Relaxed crystal structures

CoPdSb (P4/nmm), relaxed in r2SCAN:
{"group": "P4/nmm", "origin": 2, "cell": {"a": 3.893, "c": 6.323}, "sites": [["Co", "2a", 0.75, 0.25, 0], ["Pd", "2c", 0.25, 0.25, 0.3356], ["Sb", "2c", 0.25, 0.25, 0.7538]]}

V2Pd3 (Immm), relaxed in r2SCAN:
{"group": "Immm", "cell": {"a": 2.757, "b": 13.99, "c": 3.771}, "sites": [["Pd", "2a", 0, 0, 0], ["Pd", "4g", 0, 0.1964, 0], ["V", "4g", 0, 0.3967, 0]]}

V2PdZn (P4/mmm), relaxed in PBEsol:
{"group": "P4/mmm", "cell": {"a": 3.561, "c": 4.2}, "sites": [["Pd", "1a", 0, 0, 0], ["Zn", "1c", 0.5, 0.5, 0], ["V", "2e", 0, 0.5, 0.5]]}

Ti3Pd8Zn2Sn3 (Pm-3m), relaxed in r2SCAN:
{"group": "Pm-3m", "cell": {"a": 6.349}, "sites": [["Zn", "1a", 0, 0, 0], ["Zn", "1b", 0.5, 0.5, 0.5], ["Ti", "3c", 0, 0.5, 0.5], ["Sn", "3d", 0.5, 0, 0], ["Pd", "8g", 0.2616, 0.2616, 0.2616]]}

FeNiPd2As2 (P-4m2), relaxed in r2SCAN:
{"group": "P-4m2", "cell": {"a": 3.721, "c": 6.109}, "sites": [["Fe", "1a", 0, 0, 0], ["Ni", "1b", 0.5, 0.5, 0], ["As", "2g", 0, 0.5, 0.236], ["Pd", "2g", 0, 0.5, 0.638]]}

VCoPd (I4mm), relaxed in r2SCAN:
{"group": "I4mm", "cell": {"a": 3.051, "c": 8.468}, "sites": [["V", "2a", 0, 0, 0], ["Co", "2a", 0, 0, 0.3625], ["Pd", "2a", 0, 0, 0.6794]]}

VCoPd (I4mm), no spin, relaxed in r2SCAN:
{"group": "I4mm", "cell": {"a": 2.961, "c": 8.724}, "sites": [["V", "2a", 0, 0, 0], ["Co", "2a", 0, 0, 0.3805], ["Pd", "2a", 0, 0, 0.6872]]}

V3Co2Pd2Cu (P4/mmm), relaxed in PBEsol:
{"group": "P4/mmm", "cell": {"a": 2.62, "c": 14.33}, "sites": [["V", "1a", 0, 0, 0], ["Co", "2h", 0.5, 0.5, 0.1185], ["V", "2g", 0, 0, 0.2335], ["Pd", "2h", 0.5, 0.5, 0.3676], ["Cu", "1b", 0, 0, 0.5]]}

V3FeCoPd2Zn (P4mm), relaxed in r2SCAN:
{"group": "P4mm", "cell": {"a": 2.845, "c": 13.054}, "sites": [["V", "1a", 0, 0, 0], ["Fe", "1b", 0.5, 0.5, 0.1102], ["V", "1a", 0, 0, 0.2296], ["Pd", "1b", 0.5, 0.5, 0.3696], ["Zn", "1a", 0, 0, 0.5028], ["Pd", "1b", 0.5, 0.5, 0.6358], ["V", "1a", 0, 0, 0.7736], ["Co", "1b", 0.5, 0.5, 0.8896]]}

V2Pd2Pt (Immm), relaxed in r2SCAN:
{"group": "Immm", "cell": {"a": 2.735, "b": 13.936, "c": 3.786}, "sites": [["Pt", "2a", 0, 0, 0], ["Pd", "4g", 0, 0.1971, 0], ["V", "4g", 0, 0.3983, 0]]}
